Relaxed surfaces of TaMnAl6 (P4/mmm)

Miller indices refer to the conventional cell with roughly a = 3.8 Å, c = 8.3 Å. A slab's termination, or an adsorbate's site, needn't be the most stable one. Unless it was free, the lattice is the bulk crystal's, which may come from another functional.

A (112) slab (24 Al, 4 Mn and 4 Ta atoms, net moment 9.5 μB), relaxed in RPBE:
32
Lattice="5.4598 0 0 0 9.9004 0 0 0 21.8313" pbc="T T F"
Al 2.73 6.839 7.171
Al 2.73 1.863 7.316
Al 1.332 4.33 7.397
Al 4.128 4.33 7.397
Al 1.332 9.387 7.437
Al 4.128 9.387 7.437
Mn 0 1.842 7.637
Ta 0 6.808 7.58
Al 1.385 2.821 9.728
Al 4.075 2.821 9.728
Ta 2.73 5.377 9.746
Al 0 0.369 9.815
Mn 2.73 0.417 9.791
Al 0 5.311 9.777
Al 1.376 7.889 9.757
Al 4.084 7.889 9.757
Mn 0 8.846 12.04
Al 2.73 8.894 12.016
Al 1.354 1.374 12.074
Al 4.106 1.374 12.074
Ta 0 3.885 12.085
Al 2.73 3.952 12.054
Al 1.345 6.442 12.103
Al 4.115 6.442 12.103
Mn 2.73 7.421 14.194
Ta 2.73 2.455 14.251
Al 1.398 4.932 14.435
Al 4.062 4.932 14.435
Al 1.398 9.776 14.394
Al 4.062 9.776 14.394
Al 0 7.4 14.516
Al 0 2.424 14.66

A (112) slab with H added as an adsorbate (48 Al, 1 H, 8 Mn and 8 Ta atoms, net moment 18.7 μB), relaxed in RPBE with the first 32 atoms held:
65
Lattice="-10.9195 0 0 -5.4598 -9.9004 0 0 0 21.8313" pbc="T T F"
Al -8.19 -3.061 5.921
Al -2.73 -3.061 5.921
Al -13.649 -8.038 6.066
Al -8.19 -8.038 6.066
Al -12.251 -5.57 6.147
Al -9.588 -5.57 6.147
Al -6.791 -5.57 6.147
Al -4.128 -5.57 6.147
Al -9.588 -0.514 6.187
Al -6.792 -0.514 6.187
Al -4.128 -0.514 6.187
Al -1.332 -0.514 6.187
Ta -10.92 -3.092 6.33
Ta -5.46 -3.092 6.33
Mn -10.92 -8.058 6.387
Mn -5.46 -8.058 6.387
Mn -13.649 -9.484 8.541
Mn -8.19 -9.484 8.541
Al -12.305 -7.079 8.478
Al -9.534 -7.079 8.478
Al -6.845 -7.079 8.478
Al -4.075 -7.079 8.478
Al -10.92 -4.589 8.527
Al -5.46 -4.589 8.527
Ta -8.19 -4.523 8.496
Ta -2.73 -4.523 8.496
Al -9.544 -2.012 8.507
Al -6.836 -2.012 8.507
Al -4.084 -2.012 8.507
Al -1.376 -2.012 8.507
Al -10.92 -9.532 8.565
Al -5.46 -9.532 8.565
Al -15.012 -8.534 10.812
Al -12.27 -8.523 10.819
Al -9.565 -8.534 10.825
Al -6.806 -8.534 10.825
Ta -10.916 -6.012 10.838
Al -8.197 -5.97 10.793
Al -13.648 -5.949 10.807
Al -12.257 -3.458 10.849
Al -6.801 -3.435 10.817
Mn -10.912 -1.064 10.778
Al -8.181 -1.002 10.762
Mn -5.448 -1.045 10.789
Al -2.723 -1.011 10.762
Ta -5.471 -6.018 10.873
Al -9.564 -3.46 10.851
Al -4.111 -3.458 10.859
Mn -8.174 -2.464 12.92
Mn -2.72 -2.477 12.946
Ta -13.63 -7.448 13
Ta -8.138 -7.412 13.029
Al -6.868 -4.853 13.098
Al -1.374 -0.163 13.106
Al -6.838 -0.11 13.136
Al -12.313 -4.964 13.183
Al -9.515 -4.959 13.206
Al -4.061 -4.966 13.196
Al -9.503 -0.139 13.15
Al -4.036 -0.099 13.16
Al -5.419 -7.57 13.347
Al -10.898 -2.513 13.26
Al -5.441 -2.464 13.265
Al -10.886 -7.461 13.426
H -6.85 -7.091 14.406

A (112) slab with H added as an adsorbate (48 Al, 1 H, 8 Mn and 8 Ta atoms, net moment 18.9 μB), relaxed in RPBE with the first 32 atoms held:
65
Lattice="-10.9195 0 0 -5.4598 -9.9004 0 0 0 21.8313" pbc="T T F"
Al -8.19 -3.061 5.921
Al -2.73 -3.061 5.921
Al -13.649 -8.038 6.066
Al -8.19 -8.038 6.066
Al -12.251 -5.57 6.147
Al -9.588 -5.57 6.147
Al -6.791 -5.57 6.147
Al -4.128 -5.57 6.147
Al -9.588 -0.514 6.187
Al -6.792 -0.514 6.187
Al -4.128 -0.514 6.187
Al -1.332 -0.514 6.187
Ta -10.92 -3.092 6.33
Ta -5.46 -3.092 6.33
Mn -10.92 -8.058 6.387
Mn -5.46 -8.058 6.387
Mn -13.649 -9.484 8.541
Mn -8.19 -9.484 8.541
Al -12.305 -7.079 8.478
Al -9.534 -7.079 8.478
Al -6.845 -7.079 8.478
Al -4.075 -7.079 8.478
Al -10.92 -4.589 8.527
Al -5.46 -4.589 8.527
Ta -8.19 -4.523 8.496
Ta -2.73 -4.523 8.496
Al -9.544 -2.012 8.507
Al -6.836 -2.012 8.507
Al -4.084 -2.012 8.507
Al -1.376 -2.012 8.507
Al -10.92 -9.532 8.565
Al -5.46 -9.532 8.565
Al -15.035 -8.531 10.832
Al -12.264 -8.531 10.832
Al -9.564 -8.522 10.826
Al -6.815 -8.522 10.826
Al -13.649 -5.951 10.808
Ta -10.922 -6.015 10.832
Ta -5.458 -6.015 10.832
Al -8.19 -5.946 10.803
Mn -10.918 -1.057 10.784
Mn -5.461 -1.057 10.784
Al -8.19 -1.005 10.764
Al -2.73 -1.006 10.768
Al -12.265 -3.457 10.851
Al -9.575 -3.459 10.85
Al -6.804 -3.459 10.85
Al -4.114 -3.457 10.851
Mn -8.19 -2.471 12.941
Mn -2.73 -2.475 12.945
Ta -8.19 -7.442 12.998
Ta -13.649 -7.441 13.063
Al -9.524 -0.123 13.14
Al -6.856 -0.123 13.14
Al -4.063 -0.115 13.148
Al -1.397 -0.115 13.148
Al -12.317 -4.957 13.186
Al -9.52 -4.967 13.181
Al -6.859 -4.967 13.181
Al -4.062 -4.957 13.186
Al -10.918 -2.496 13.257
Al -5.461 -2.496 13.257
Al -10.921 -7.473 13.441
Al -5.458 -7.473 13.441
H -13.649 -7.83 14.833
